Relaxed crystal structures

TiV3O8 (P1), relaxed in r2SCAN+U:
{"group": "P1", "cell": {"a": 3.708, "b": 7.651, "c": 10.271, "alpha": 90.72, "beta": 100.06, "gamma": 103.81}, "sites": [["Ti", "1a", 0, 0, 0], ["Ti", "1a", -0.0015, 0.4998, 0.5003], ["V", "1a", 0.0354, 0.3784, 0.7957], ["V", "1a", 0.1235, 0.878, 0.2957], ["V", "1a", 0.3405, 0.7727, 0.8102], ["V", "1a", 0.3392, 0.2729, 0.31], ["V", "1a", 0.3722, 0.1547, 0.6088], ["V", "1a", 0.3836, 0.6549, 0.1086], ["O", "1a", 0.0543, 0.1969, 0.9171], ["O", "1a", 0.0499, 0.6966, 0.4172], ["O", "1a", 0.1272, 0.5871, 0.6799], ["O", "1a", 0.1321, 0.0873, 0.1796], ["O", "1a", 0.2432, 0.5708, 0.9224], ["O", "1a", 0.252, 0.0705, 0.4232], ["O", "1a", 0.3197, 0.9646, 0.6852], ["O", "1a", 0.3221, 0.4645, 0.1849], ["O", "1a", 0.4542, 0.9201, 0.9859], ["O", "1a", 0.4509, 0.4199, 0.486], ["O", "1a", 0.5405, 0.3415, 0.7623], ["O", "1a", 0.5519, 0.8409, 0.2621], ["O", "1a", 0.8228, 0.312, 0.332], ["O", "1a", 0.8235, 0.812, 0.8318], ["O", "1a", 0.917, 0.2351, 0.6142], ["O", "1a", 0.9256, 0.7352, 0.1139]]}

LiGaTiO4 (Imma), relaxed in r2SCAN+U:
{"group": "Imma", "cell": {"a": 5.906, "b": 5.835, "c": 8.393}, "sites": [["Li", "4e", 0, 0.25, 0.6191], ["Ti", "4c", 0.25, 0.25, 0.25], ["Ga", "4a", 0, 0, 0], ["O", "8h", 0, 0.0261, 0.2434], ["O", "8i", 0.2236, 0.25, 0.0155]]}
